Relaxed structures from a DFT study of Ru on W's site in free-standing monolayer 2H-WS2

They can include metastable forms and reference structures, such as a clean host or a free molecule. Learned potentials proposed many of the starting structures, and made any amorphous part.

A slab (RuS72W35, charge -1, net moment 1 μB), relaxed in r2SCAN+rVV10:
108
Lattice="19.0199 0 0 -9.5099 16.4717 0 0 0 19" pbc="T T F"
S 6.366 1.833 7.939
S 9.52 1.83 7.938
S 12.685 1.825 7.937
S 15.867 1.815 7.944
S 3.227 1.862 7.928
S -1.569 4.562 7.933
S 1.594 4.585 7.916
S 4.772 4.595 7.939
S 7.937 4.581 7.938
S 11.105 4.576 7.939
S 14.276 4.567 7.941
S -3.167 7.315 7.938
S -0.001 7.316 7.94
S 3.17 7.321 7.936
S 6.345 7.328 7.938
S 9.517 7.327 7.939
S 12.685 7.322 7.939
S -4.759 10.072 7.94
S -1.592 10.064 7.937
S 1.574 10.06 7.937
S 4.743 10.059 7.937
S 7.923 10.069 7.938
S 11.096 10.075 7.943
S -6.343 12.831 7.929
S -3.179 12.815 7.943
S -0.013 12.806 7.937
S 3.145 12.797 7.934
S 6.308 12.79 7.938
S 9.501 12.822 7.944
S 1.57 15.549 7.937
S 4.72 15.538 7.938
S 7.817 15.492 7.89
S -4.759 15.562 7.922
S -1.591 15.556 7.938
S 0.046 1.763 8.007
S -8.017 15.642 8.033
W 3.236 0.071 9.501
W -1.568 2.748 9.499
W 11.104 2.744 9.5
W 14.276 2.731 9.499
W 1.691 2.79 9.5
W 4.789 2.763 9.501
W 7.943 2.75 9.5
W -3.155 5.483 9.499
W 0.01 5.48 9.499
W 3.166 5.497 9.5
W 6.354 5.502 9.5
W 9.52 5.495 9.5
W 12.689 5.49 9.5
W -4.752 8.236 9.5
W -1.587 8.234 9.5
W 1.584 8.233 9.5
W 4.753 8.235 9.5
W 7.929 8.241 9.5
W 11.101 8.241 9.501
W -6.339 11 9.501
W -3.174 10.981 9.501
W -0.01 10.977 9.5
W 3.156 10.972 9.5
W 6.325 10.97 9.5
W 9.504 10.99 9.501
W -7.919 13.712 9.501
W -4.766 13.741 9.502
W -1.591 13.727 9.501
W 1.569 13.718 9.5
W 4.722 13.706 9.5
W 7.886 13.702 9.501
W 6.307 16.436 9.5
Ru 9.249 16.398 9.501
W -3.174 16.466 9.501
W -0.005 16.47 9.5
W 3.152 16.465 9.5
S 0.045 1.763 10.992
S -8.018 15.643 10.97
S 6.366 1.834 11.063
S 9.52 1.83 11.062
S 12.686 1.825 11.062
S 15.866 1.816 11.055
S 3.226 1.863 11.074
S -1.569 4.563 11.066
S 1.593 4.586 11.083
S 4.772 4.596 11.062
S 7.937 4.582 11.062
S 11.105 4.576 11.061
S 14.277 4.567 11.057
S -3.167 7.315 11.061
S -0.001 7.315 11.058
S 3.169 7.321 11.063
S 6.345 7.328 11.062
S 9.517 7.326 11.061
S 12.686 7.321 11.062
S -4.759 10.071 11.062
S -1.592 10.063 11.064
S 1.574 10.059 11.063
S 4.743 10.059 11.064
S 7.923 10.069 11.063
S 11.096 10.075 11.059
S -6.343 12.83 11.075
S -3.178 12.815 11.059
S -0.013 12.806 11.064
S 3.145 12.797 11.066
S 6.307 12.79 11.063
S 9.501 12.822 11.058
S 1.571 15.55 11.063
S 4.72 15.538 11.062
S 7.817 15.493 11.11
S -4.759 15.562 11.081
S -1.59 15.556 11.064

A slab (RuS72W35, charge -1, net moment 1 μB), relaxed in r2SCAN+rVV10:
108
Lattice="19.0199 0 0 -9.5099 16.4717 0 0 0 19" pbc="T T F"
S 6.374 1.837 7.902
S 9.527 1.829 7.908
S 12.692 1.819 7.911
S 15.878 1.79 7.92
S 0.06 1.856 7.868
S 3.239 1.866 7.878
S -1.57 4.557 7.898
S 1.604 4.6 7.874
S 4.78 4.603 7.901
S 7.944 4.585 7.908
S 11.109 4.575 7.91
S 14.278 4.558 7.91
S -3.169 7.313 7.909
S -0.002 7.319 7.905
S 3.171 7.327 7.905
S 6.349 7.334 7.912
S 9.518 7.33 7.913
S 12.684 7.323 7.911
S -4.766 10.075 7.912
S -1.596 10.064 7.909
S 1.571 10.06 7.911
S 4.739 10.058 7.915
S 7.922 10.076 7.92
S 11.085 10.084 7.918
S -6.364 12.843 7.913
S -3.182 12.815 7.911
S -0.015 12.804 7.911
S 3.142 12.794 7.916
S 6.295 12.781 7.925
S 9.488 12.842 7.937
S 1.571 15.545 7.911
S 4.715 15.527 7.923
S 7.831 15.488 7.915
S -4.741 15.561 7.885
S -1.585 15.555 7.906
S -7.945 15.641 7.952
W -1.534 2.719 9.448
W 1.682 2.78 9.431
W 3.247 0.074 9.454
W 11.111 2.743 9.472
W 14.284 2.724 9.471
W 4.794 2.77 9.46
W 7.948 2.752 9.468
W -3.157 5.476 9.466
W 0.013 5.482 9.456
W 3.173 5.501 9.464
W 6.359 5.505 9.469
W 9.524 5.496 9.472
W 12.694 5.488 9.47
W -4.754 8.237 9.471
W -1.588 8.232 9.469
W 1.581 8.231 9.471
W 4.751 8.233 9.475
W 7.931 8.245 9.477
W 11.101 8.244 9.475
W -6.349 11 9.474
W -3.178 10.983 9.472
W -0.015 10.974 9.474
W 3.15 10.969 9.48
W 6.318 10.961 9.486
W 9.5 10.997 9.484
W -4.765 13.745 9.469
W -1.594 13.728 9.472
W 1.564 13.716 9.478
W 4.713 13.698 9.489
W 7.847 13.706 9.506
W -7.931 13.776 9.477
W 6.305 16.411 9.492
W -3.165 16.469 9.467
W -0.003 16.469 9.472
W 3.147 16.462 9.478
Ru 9.241 16.236 9.562
S 0.059 1.732 10.919
S 6.366 1.838 11.027
S 9.523 1.831 11.033
S 12.692 1.825 11.037
S 15.888 1.813 11.022
S 3.223 1.872 11.022
S -1.561 4.545 11.014
S 1.597 4.573 11.028
S 4.774 4.596 11.027
S 7.941 4.582 11.032
S 11.11 4.576 11.032
S 14.282 4.56 11.028
S -3.167 7.309 11.029
S -0.003 7.307 11.027
S 3.166 7.317 11.035
S 6.346 7.326 11.036
S 9.52 7.326 11.036
S 12.687 7.32 11.033
S 4.733 10.048 11.045
S -4.764 10.073 11.033
S -1.598 10.06 11.035
S 1.566 10.054 11.039
S 7.923 10.068 11.046
S 11.093 10.079 11.037
S -6.355 12.841 11.032
S -3.184 12.817 11.031
S -0.021 12.804 11.038
S 3.132 12.791 11.05
S 9.504 12.833 11.043
S 1.564 15.549 11.04
S -7.957 15.638 10.977
S -4.749 15.57 11.043
S -1.59 15.558 11.034
S 6.283 12.767 11.062
S 4.701 15.533 11.051
S 7.778 15.468 11.132

A slab (RuS72W35, charge -1, net moment 1 μB), relaxed in r2SCAN+rVV10:
108
Lattice="19.0199 0 0 -9.5099 16.4717 0 0 0 19" pbc="T T F"
S -7.766 15.47 7.744
S 3.18 1.83 7.834
S -0.037 1.859 7.841
S -4.678 15.528 7.833
S 6.359 1.832 7.859
S 9.52 1.834 7.887
S 12.677 1.831 7.913
S 15.819 1.802 7.942
S -1.604 4.577 7.884
S 1.579 4.585 7.857
S 4.76 4.583 7.864
S 7.932 4.586 7.883
S 11.096 4.582 7.901
S 14.256 4.572 7.912
S -3.175 7.314 7.896
S -0.003 7.317 7.882
S 3.173 7.323 7.878
S 6.347 7.334 7.888
S 9.511 7.335 7.899
S 12.675 7.325 7.903
S -4.747 10.052 7.889
S -1.577 10.053 7.884
S 1.591 10.062 7.886
S 4.76 10.075 7.896
S 7.932 10.092 7.909
S 11.085 10.082 7.902
S -6.309 12.777 7.871
S -3.14 12.787 7.868
S 0.016 12.8 7.883
S 3.177 12.812 7.903
S 9.471 12.863 7.934
S -1.554 15.547 7.87
S 1.594 15.552 7.895
S 4.76 15.558 7.944
S 6.351 12.845 7.951
S 7.977 15.626 8.06
Ru 0.342 0.017 9.22
W 1.562 2.74 9.391
W 4.758 2.739 9.409
W 7.925 2.748 9.438
W -0.002 5.483 9.438
W 3.167 5.482 9.428
W 6.339 5.494 9.439
W 1.585 8.229 9.443
W 4.754 8.235 9.448
W -3.158 10.971 9.445
W 0.005 10.971 9.448
W -7.873 13.742 9.424
W -4.718 13.714 9.421
W -1.571 13.717 9.438
W -6.28 16.427 9.37
W -3.143 16.467 9.42
W 0.004 16.469 9.447
W 14.248 2.749 9.486
W 11.088 2.75 9.464
W 17.386 2.768 9.466
W -3.17 5.492 9.464
W 9.508 5.499 9.456
W 12.674 5.499 9.468
W -4.752 8.235 9.461
W -1.583 8.229 9.451
W 7.925 8.248 9.46
W 11.093 8.25 9.464
W -6.327 10.973 9.451
W 3.166 10.976 9.458
W 6.335 10.982 9.471
W 9.514 11.011 9.473
W 1.583 13.719 9.458
W 4.734 13.722 9.498
W 3.151 16.468 9.476
W 15.801 0.006 9.562
W 7.896 13.781 9.557
S -0.028 1.749 10.908
S 3.16 1.804 10.939
S -7.885 15.564 10.921
S 6.331 1.827 10.984
S 9.495 1.83 11.012
S 12.656 1.835 11.04
S 1.582 4.54 10.983
S -1.576 4.586 11.026
S 4.749 4.558 10.986
S 7.915 4.575 11.006
S 11.084 4.583 11.025
S 14.258 4.591 11.036
S -3.165 7.322 11.023
S 0.006 7.308 11.006
S 3.167 7.303 11.001
S 6.336 7.318 11.01
S 9.506 7.329 11.022
S 12.677 7.332 11.026
S -4.742 10.067 11.017
S -1.578 10.058 11.012
S 1.582 10.051 11.013
S 4.747 10.055 11.021
S 7.931 10.079 11.029
S 11.101 10.084 11.026
S -6.306 12.816 10.992
S -3.154 12.805 11
S -0.003 12.8 11.012
S 3.145 12.793 11.036
S 9.54 12.863 11.033
S -4.727 15.549 10.975
S 1.565 15.549 11.025
S -1.581 15.55 10.999
S 15.836 1.856 11.065
S 6.31 12.789 11.057
S 4.69 15.544 11.074
S 7.703 15.462 11.256

A slab (RuS72W35, charge -1, net moment 3 μB), relaxed in r2SCAN+rVV10:
108
Lattice="19.0199 0 0 -9.5099 16.4717 0 0 0 19" pbc="T T F"
S 3.174 1.832 7.939
S 6.343 1.828 7.94
S 9.51 1.828 7.941
S 12.676 1.828 7.94
S 15.845 1.832 7.938
S -0.001 1.854 7.944
S -1.582 4.591 7.93
S 1.582 4.59 7.931
S 4.755 4.578 7.94
S 7.925 4.575 7.941
S 11.095 4.575 7.941
S 14.264 4.578 7.94
S -3.169 7.324 7.941
S 0 7.33 7.941
S 3.168 7.324 7.941
S 6.338 7.321 7.941
S 9.51 7.32 7.941
S 12.681 7.321 7.941
S -4.751 10.065 7.941
S -1.583 10.067 7.942
S 1.583 10.067 7.942
S 4.751 10.065 7.942
S 7.922 10.063 7.94
S 11.098 10.063 7.94
S -6.325 12.806 7.93
S -3.162 12.806 7.942
S 0 12.809 7.942
S 3.162 12.806 7.942
S 6.325 12.806 7.93
S 9.51 12.805 7.937
S -7.904 15.543 7.945
S -4.743 15.546 7.93
S 4.742 15.545 7.93
S 7.903 15.544 7.943
S -1.583 15.553 7.941
S 1.583 15.553 7.942
W 3.209 0.004 9.496
W 15.811 0.004 9.494
W 4.757 2.746 9.501
W 7.926 2.744 9.503
W 11.093 2.744 9.503
W 14.262 2.746 9.501
W 1.608 2.776 9.496
W 17.412 2.776 9.494
W -3.166 5.495 9.503
W 0 5.5 9.501
W 3.166 5.495 9.503
W 6.34 5.492 9.502
W 9.51 5.49 9.503
W 12.68 5.492 9.503
W -4.754 8.236 9.504
W -1.585 8.24 9.505
W 1.585 8.239 9.505
W 4.754 8.236 9.504
W 7.923 8.234 9.503
W 11.096 8.234 9.503
W -6.334 10.982 9.503
W -3.166 10.978 9.505
W 0 10.981 9.506
W 3.166 10.979 9.505
W 6.334 10.982 9.503
W 9.51 10.978 9.501
W -4.746 13.721 9.501
W -1.581 13.724 9.505
W 1.581 13.724 9.506
W 4.747 13.721 9.501
W 7.91 13.69 9.494
W 11.11 13.69 9.494
W -3.168 16.465 9.503
W 0 16.47 9.504
W 3.168 16.465 9.503
Ru 0.008 0.003 9.581
S 0 1.826 11.033
S -7.927 15.558 11.033
S 7.935 15.562 11.027
S 3.173 1.832 11.058
S 6.342 1.829 11.063
S 9.51 1.829 11.065
S 12.678 1.829 11.064
S 15.848 1.831 11.056
S -1.583 4.586 11.069
S 1.583 4.586 11.07
S 4.755 4.577 11.063
S 7.924 4.575 11.064
S 11.095 4.575 11.064
S 14.265 4.577 11.063
S -3.17 7.322 11.066
S 0 7.326 11.067
S 3.17 7.322 11.067
S 6.339 7.32 11.065
S 9.51 7.321 11.064
S 12.68 7.32 11.065
S -4.753 10.065 11.067
S -1.584 10.066 11.069
S 1.584 10.066 11.069
S 4.753 10.065 11.067
S 7.923 10.064 11.063
S 11.096 10.064 11.063
S -6.33 12.807 11.069
S -3.165 12.807 11.067
S 0 12.809 11.07
S 3.165 12.808 11.067
S 6.33 12.808 11.07
S 9.51 12.807 11.057
S -4.746 15.548 11.07
S 4.747 15.549 11.07
S -1.583 15.555 11.067
S 1.583 15.555 11.067

A slab (RuS72W35, charge -1, net moment 1 μB), relaxed in HSE06:
108
Lattice="18.9535 0 0 -9.4768 16.4142 0 0 0 19" pbc="T T F"
S 6.347 1.828 7.943
S 9.489 1.825 7.942
S 12.643 1.819 7.942
S 3.222 1.861 7.931
S -1.562 4.547 7.938
S 1.592 4.57 7.923
S 4.758 4.583 7.943
S 7.912 4.567 7.942
S 11.069 4.561 7.943
S 14.228 4.552 7.946
S -3.154 7.29 7.943
S 0.001 7.289 7.945
S 3.159 7.297 7.94
S 6.325 7.304 7.941
S 9.486 7.302 7.943
S 12.643 7.297 7.942
S -4.741 10.036 7.943
S -1.586 10.028 7.941
S 1.568 10.025 7.94
S 4.726 10.023 7.94
S 7.897 10.034 7.941
S 11.059 10.041 7.946
S 6.283 12.743 7.942
S -6.32 12.786 7.93
S -3.168 12.772 7.946
S -0.013 12.762 7.94
S 3.133 12.752 7.937
S 9.468 12.777 7.948
S 7.784 15.434 7.897
S -4.743 15.512 7.927
S -1.584 15.503 7.941
S 1.564 15.496 7.941
S 4.701 15.483 7.942
S 0.049 1.748 8.02
S 15.813 1.81 7.95
S -8.002 15.598 8.045
W 9.472 -0.001 9.5
W 3.222 0.077 9.5
W -1.559 2.739 9.501
W 7.918 2.743 9.5
W 11.068 2.735 9.5
W 14.226 2.723 9.5
W 1.69 2.777 9.501
W 4.778 2.758 9.5
W -3.143 5.464 9.5
W 0.011 5.461 9.5
W 3.159 5.482 9.5
W 6.335 5.485 9.5
W 9.489 5.477 9.499
W 12.647 5.472 9.5
W -4.734 8.208 9.5
W -1.58 8.205 9.5
W 1.579 8.205 9.5
W 4.737 8.206 9.499
W 7.903 8.213 9.499
W 11.064 8.213 9.499
W -3.162 10.944 9.499
W -0.01 10.939 9.499
W 3.144 10.934 9.499
W 6.302 10.93 9.499
W -6.315 10.962 9.5
W 9.472 10.951 9.499
W 7.855 13.649 9.5
W -7.889 13.665 9.5
W -4.75 13.694 9.5
W -1.585 13.68 9.499
W 1.563 13.671 9.499
W 4.704 13.658 9.499
Ru 9.207 16.341 9.501
W -3.159 16.41 9.5
W 3.139 16.408 9.5
W 6.281 16.378 9.5
S 0.049 1.747 10.982
S -8.002 15.598 10.956
S 6.347 1.828 11.057
S 9.489 1.825 11.057
S 12.642 1.819 11.058
S 15.813 1.81 11.051
S 3.223 1.861 11.07
S -1.562 4.547 11.063
S 1.592 4.57 11.078
S 4.758 4.583 11.057
S 7.912 4.567 11.057
S 11.068 4.561 11.056
S 14.228 4.552 11.054
S -3.155 7.29 11.056
S 0.001 7.29 11.054
S 3.16 7.298 11.059
S 6.325 7.304 11.057
S 9.486 7.302 11.056
S 12.643 7.297 11.057
S -4.741 10.036 11.056
S -1.586 10.029 11.058
S 1.568 10.025 11.058
S 4.726 10.023 11.058
S 7.896 10.034 11.057
S 11.059 10.041 11.053
S 6.283 12.743 11.057
S -6.32 12.786 11.069
S -3.168 12.772 11.053
S -0.013 12.762 11.058
S 3.133 12.752 11.061
S 9.468 12.777 11.052
S 7.784 15.434 11.103
S -4.743 15.512 11.073
S -1.584 15.502 11.058
S 1.564 15.495 11.058
S 4.7 15.483 11.058

A slab (RuS72W35, charge -1, net moment 1 μB), relaxed in HSE06:
108
Lattice="18.9535 0 0 -9.4768 16.4142 0 0 0 19" pbc="T T F"
S 0.065 1.847 7.877
S 6.357 1.832 7.907
S 9.498 1.824 7.913
S 12.651 1.813 7.917
S 15.826 1.783 7.926
S 3.235 1.864 7.883
S -1.561 4.54 7.906
S 14.232 4.542 7.916
S 1.603 4.584 7.883
S 4.767 4.59 7.906
S 7.92 4.571 7.912
S 11.074 4.561 7.915
S -3.155 7.287 7.915
S 0 7.292 7.912
S 3.162 7.303 7.911
S 6.33 7.31 7.916
S 9.488 7.306 7.918
S 12.643 7.298 7.916
S -4.748 10.041 7.917
S -1.589 10.028 7.914
S 1.566 10.025 7.916
S 4.723 10.022 7.92
S 7.896 10.042 7.924
S 11.049 10.05 7.923
S 3.131 12.749 7.92
S 6.272 12.735 7.93
S -6.34 12.801 7.917
S -3.17 12.772 7.916
S -0.014 12.76 7.916
S 9.457 12.798 7.941
S 7.8 15.432 7.927
S -4.723 15.512 7.891
S -1.577 15.502 7.911
S 1.567 15.491 7.917
S 4.697 15.472 7.928
S -7.924 15.594 7.959
W 1.684 2.767 9.434
W 6.328 0 9.467
W 3.234 0.081 9.454
W -1.523 2.709 9.45
W 7.925 2.744 9.469
W 11.076 2.734 9.473
W 14.237 2.715 9.473
W 4.785 2.764 9.46
W -3.142 5.456 9.468
W 0.015 5.461 9.459
W 3.167 5.485 9.465
W 6.341 5.488 9.469
W 9.495 5.478 9.472
W 12.653 5.469 9.472
W -4.735 8.209 9.472
W -1.58 8.203 9.471
W 1.578 8.202 9.472
W 4.737 8.205 9.476
W 7.907 8.217 9.477
W 11.065 8.216 9.475
W -3.166 10.946 9.472
W -0.014 10.936 9.475
W 3.139 10.93 9.48
W 6.297 10.922 9.486
W -6.325 10.964 9.474
W 9.469 10.959 9.484
W 4.696 13.65 9.49
W -7.902 13.731 9.476
W -4.748 13.699 9.469
W -1.587 13.681 9.472
W 1.559 13.668 9.479
W 7.819 13.654 9.506
W -0.001 16.412 9.473
W 3.137 16.405 9.48
W 6.279 16.353 9.493
Ru 9.2 16.184 9.563
S 0.066 1.719 10.914
S 6.35 1.833 11.023
S 9.493 1.826 11.029
S 12.65 1.82 11.033
S 15.836 1.807 11.019
S 3.22 1.869 11.02
S -1.553 4.527 11.013
S 14.235 4.545 11.025
S 1.597 4.557 11.025
S 4.762 4.583 11.023
S 7.917 4.568 11.028
S 11.075 4.561 11.029
S -3.153 7.284 11.026
S 0 7.281 11.024
S 3.158 7.293 11.032
S 6.328 7.303 11.032
S 9.49 7.302 11.032
S 12.646 7.296 11.03
S -4.745 10.039 11.028
S -1.591 10.025 11.031
S 1.561 10.019 11.035
S 4.718 10.013 11.041
S 7.898 10.034 11.041
S 11.057 10.045 11.032
S 3.121 12.746 11.046
S -6.332 12.8 11.027
S -3.173 12.774 11.026
S -0.02 12.759 11.035
S 9.475 12.79 11.037
S -4.732 15.52 11.037
S -1.582 15.504 11.031
S 1.559 15.494 11.037
S 4.683 15.478 11.048
S -7.937 15.594 10.965
S 6.26 12.72 11.058
S 7.748 15.411 11.123

A slab (RuS72W35, charge -1, net moment 3 μB), relaxed in HSE06:
108
Lattice="18.9535 0 0 -9.4768 16.4142 0 0 0 19" pbc="T T F"
S 3.166 1.828 7.945
S 6.321 1.823 7.944
S 9.477 1.823 7.943
S 12.633 1.822 7.943
S 15.789 1.828 7.943
S -1.576 4.575 7.936
S 1.578 4.575 7.937
S 4.739 4.564 7.946
S 7.897 4.56 7.945
S 11.057 4.56 7.944
S 14.216 4.564 7.944
S -3.157 7.298 7.944
S 0.001 7.303 7.946
S 3.158 7.298 7.946
S 6.317 7.296 7.945
S 9.477 7.295 7.944
S 12.637 7.296 7.943
S -4.734 10.03 7.942
S -1.577 10.031 7.943
S 1.578 10.031 7.944
S 4.735 10.029 7.944
S 7.894 10.028 7.943
S 11.06 10.029 7.942
S -6.304 12.761 7.933
S -3.152 12.762 7.943
S 0 12.764 7.943
S 3.152 12.762 7.944
S 6.303 12.76 7.933
S 9.477 12.759 7.941
S -4.727 15.494 7.934
S -1.577 15.5 7.943
S 1.577 15.5 7.943
S 4.726 15.493 7.933
S 0 1.841 7.957
S -7.883 15.494 7.956
S 7.88 15.493 7.952
W 3.199 0.006 9.496
W 9.477 -0.001 9.501
W 15.756 0.005 9.494
W 4.743 2.738 9.502
W 7.9 2.735 9.501
W 11.055 2.735 9.501
W 14.212 2.738 9.5
W 1.605 2.767 9.498
W 17.35 2.766 9.496
W -3.155 5.477 9.502
W 0 5.481 9.503
W 3.156 5.478 9.504
W 6.319 5.473 9.503
W 9.477 5.472 9.501
W 12.636 5.473 9.501
W -4.737 8.208 9.501
W -1.579 8.211 9.503
W 1.58 8.211 9.504
W 4.737 8.208 9.503
W 7.896 8.206 9.501
W 11.058 8.206 9.5
W -6.311 10.943 9.5
W -3.155 10.941 9.501
W 0 10.943 9.503
W 3.156 10.941 9.503
W 6.311 10.943 9.501
W 9.477 10.938 9.498
W 7.883 13.642 9.493
W 11.07 13.642 9.494
W -4.73 13.674 9.498
W -1.576 13.677 9.501
W 1.576 13.677 9.502
W 4.73 13.674 9.499
W -3.155 16.408 9.501
W 3.156 16.408 9.501
Ru 0.004 0 9.562
S 0.001 1.81 11.024
S -7.906 15.507 11.023
S 7.911 15.509 11.019
S 3.165 1.826 11.054
S 6.322 1.822 11.058
S 9.478 1.823 11.058
S 12.633 1.823 11.057
S 15.79 1.826 11.052
S -1.578 4.57 11.066
S 1.578 4.571 11.067
S 4.74 4.562 11.059
S 7.898 4.559 11.059
S 11.057 4.559 11.058
S 14.215 4.562 11.058
S -3.159 7.298 11.06
S 0 7.302 11.062
S 3.159 7.299 11.062
S 6.318 7.296 11.06
S 9.478 7.296 11.058
S 12.637 7.296 11.058
S -4.736 10.03 11.059
S -1.579 10.032 11.061
S 1.578 10.032 11.062
S 4.736 10.031 11.061
S 7.896 10.03 11.057
S 11.059 10.03 11.056
S -6.307 12.762 11.062
S -3.153 12.763 11.059
S 0 12.765 11.061
S 3.154 12.764 11.059
S 6.308 12.763 11.063
S 9.477 12.761 11.05
S -4.729 15.495 11.064
S -1.577 15.5 11.059
S 1.577 15.501 11.059
S 4.73 15.495 11.063

A slab (RuS72W35, charge -2), relaxed in r2SCAN+rVV10:
108
Lattice="19.0199 0 0 -9.5099 16.4717 0 0 0 19" pbc="T T F"
S -7.702 15.428 7.709
S -4.638 15.511 7.836
S -0.052 1.845 7.878
S 3.18 1.827 7.855
S 6.361 1.833 7.879
S 9.518 1.834 7.913
S 12.661 1.83 7.945
S -1.609 4.572 7.909
S 1.574 4.57 7.894
S 4.755 4.584 7.896
S 7.928 4.592 7.913
S 11.09 4.589 7.932
S 14.247 4.579 7.946
S -3.173 7.309 7.93
S -0.001 7.304 7.921
S 3.171 7.318 7.916
S 6.345 7.341 7.924
S 9.507 7.345 7.933
S 12.671 7.333 7.936
S -4.74 10.045 7.918
S -1.568 10.042 7.915
S 1.597 10.055 7.921
S 4.763 10.08 7.936
S 7.932 10.106 7.949
S 11.081 10.092 7.934
S -6.293 12.763 7.893
S -3.122 12.772 7.887
S 0.027 12.79 7.912
S 3.185 12.811 7.943
S -1.536 15.538 7.889
S 1.598 15.546 7.923
S 15.785 1.81 7.975
S 6.356 12.864 7.998
S 9.461 12.888 7.974
S 4.761 15.562 7.985
S 8.018 15.685 8.175
Ru 0.503 0.035 9.241
W 1.542 2.723 9.422
W 4.759 2.733 9.43
W -4.696 13.705 9.434
W -7.848 13.755 9.433
W -6.243 16.396 9.366
W -3.124 16.459 9.434
W 7.922 2.748 9.462
W 11.078 2.754 9.492
W 14.225 2.756 9.521
W 17.336 2.769 9.496
W -3.167 5.489 9.498
W -0.005 5.467 9.474
W 3.162 5.474 9.464
W 6.334 5.496 9.47
W 9.503 5.505 9.487
W 12.666 5.508 9.5
W -4.75 8.234 9.493
W -1.581 8.222 9.485
W 1.586 8.222 9.481
W 4.752 8.236 9.486
W 7.924 8.257 9.496
W 11.09 8.26 9.496
W -6.318 10.969 9.48
W -3.148 10.963 9.473
W 0.011 10.963 9.48
W 3.167 10.974 9.496
W 6.335 10.992 9.513
W 9.518 11.028 9.508
W -1.561 13.708 9.46
W 1.584 13.716 9.49
W 4.732 13.73 9.543
W 0.007 16.465 9.472
W 3.141 16.463 9.511
W 15.766 0.037 9.619
W 7.889 13.81 9.608
S -0.07 1.691 10.913
S 3.165 1.783 10.952
S 6.331 1.819 11.002
S 9.488 1.829 11.037
S 1.576 4.516 11.018
S 4.746 4.548 11.013
S 7.912 4.574 11.033
S 0.005 7.296 11.039
S 3.166 7.296 11.038
S 6.336 7.319 11.045
S 1.583 10.045 11.05
S -4.735 10.066 11.047
S -1.573 10.052 11.044
S -6.291 12.818 11.007
S -3.144 12.8 11.023
S -0.001 12.795 11.041
S -4.7 15.539 10.986
S -1.574 15.544 11.021
S -7.818 15.559 10.953
S 12.635 1.836 11.073
S 15.799 1.882 11.109
S -1.581 4.574 11.067
S 11.077 4.588 11.054
S 14.245 4.601 11.068
S -3.165 7.318 11.056
S 9.504 7.335 11.054
S 12.674 7.339 11.058
S 4.748 10.056 11.059
S 7.936 10.091 11.064
S 11.104 10.096 11.057
S 3.143 12.792 11.073
S 6.309 12.797 11.104
S 9.553 12.894 11.059
S 1.557 15.546 11.057
S 4.666 15.549 11.124
S 7.691 15.504 11.291

A slab (RuS72W35, charge -2), relaxed in r2SCAN+rVV10:
108
Lattice="19.0199 0 0 -9.5099 16.4717 0 0 0 19" pbc="T T F"
S 3.21 1.843 7.937
S 6.357 1.834 7.94
S 9.509 1.833 7.938
S 12.662 1.834 7.94
S 15.808 1.845 7.936
S -1.577 4.552 7.926
S 1.576 4.551 7.926
S 4.761 4.591 7.94
S 7.927 4.586 7.94
S 11.092 4.586 7.94
S 14.257 4.592 7.94
S -3.165 7.311 7.94
S 0 7.303 7.944
S 3.165 7.311 7.94
S 6.341 7.335 7.94
S 9.51 7.338 7.941
S 12.678 7.335 7.94
S -4.747 10.065 7.938
S -1.581 10.055 7.937
S 1.581 10.055 7.937
S 4.747 10.065 7.937
S 7.925 10.089 7.942
S 11.094 10.089 7.942
S -6.321 12.815 7.937
S -3.155 12.801 7.939
S 0 12.8 7.937
S 3.156 12.801 7.939
S 6.321 12.816 7.937
S 9.51 12.851 7.948
S -4.708 15.54 7.915
S 4.708 15.541 7.914
S -7.836 15.568 7.938
S -1.574 15.551 7.937
S 1.574 15.551 7.936
S 7.84 15.573 7.942
S -0.001 1.643 8.063
W 3.297 0.035 9.5
W 9.51 0 9.5
W 15.723 0.037 9.5
W 1.648 2.747 9.5
W 17.369 2.748 9.5
W 4.773 2.76 9.5
W 7.934 2.753 9.5
W 11.085 2.753 9.5
W 14.245 2.761 9.5
W -3.155 5.481 9.5
W 0 5.464 9.5
W 3.154 5.48 9.5
W 6.344 5.506 9.5
W 9.509 5.503 9.5
W 12.675 5.506 9.5
W -4.75 8.237 9.5
W -1.583 8.228 9.5
W 1.583 8.228 9.5
W 4.749 8.238 9.5
W 7.924 8.255 9.5
W 11.095 8.255 9.5
W -6.327 10.986 9.5
W -3.16 10.972 9.5
W 0 10.969 9.5
W 3.16 10.973 9.5
W 6.327 10.987 9.5
W 9.51 11.013 9.5
W -4.731 13.726 9.5
W -1.575 13.72 9.5
W 1.576 13.721 9.5
W 4.732 13.727 9.5
W -7.88 13.751 9.5
W 7.88 13.752 9.5
Ru 9.514 16.152 9.5
W -3.155 16.458 9.5
W 3.155 16.458 9.5
S -0.001 1.643 10.937
S 3.21 1.843 11.064
S 6.357 1.834 11.06
S 9.509 1.833 11.062
S 12.662 1.834 11.06
S 15.808 1.844 11.064
S -1.578 4.552 11.074
S 1.576 4.551 11.074
S 4.761 4.591 11.06
S 7.927 4.586 11.06
S 11.092 4.586 11.06
S 14.257 4.592 11.061
S -3.165 7.311 11.06
S 0 7.303 11.056
S 3.165 7.311 11.06
S 6.341 7.335 11.06
S 9.51 7.338 11.059
S 12.678 7.335 11.061
S -4.747 10.065 11.063
S -1.581 10.055 11.064
S 1.581 10.055 11.063
S 4.747 10.065 11.062
S 7.925 10.089 11.058
S 11.094 10.089 11.058
S -6.321 12.815 11.063
S -3.155 12.801 11.061
S 0 12.8 11.063
S 3.156 12.802 11.061
S 6.321 12.816 11.063
S 9.509 12.851 11.052
S -4.707 15.54 11.085
S 4.708 15.541 11.086
S -7.836 15.569 11.062
S -1.574 15.551 11.063
S 1.574 15.551 11.064
S 7.841 15.573 11.058
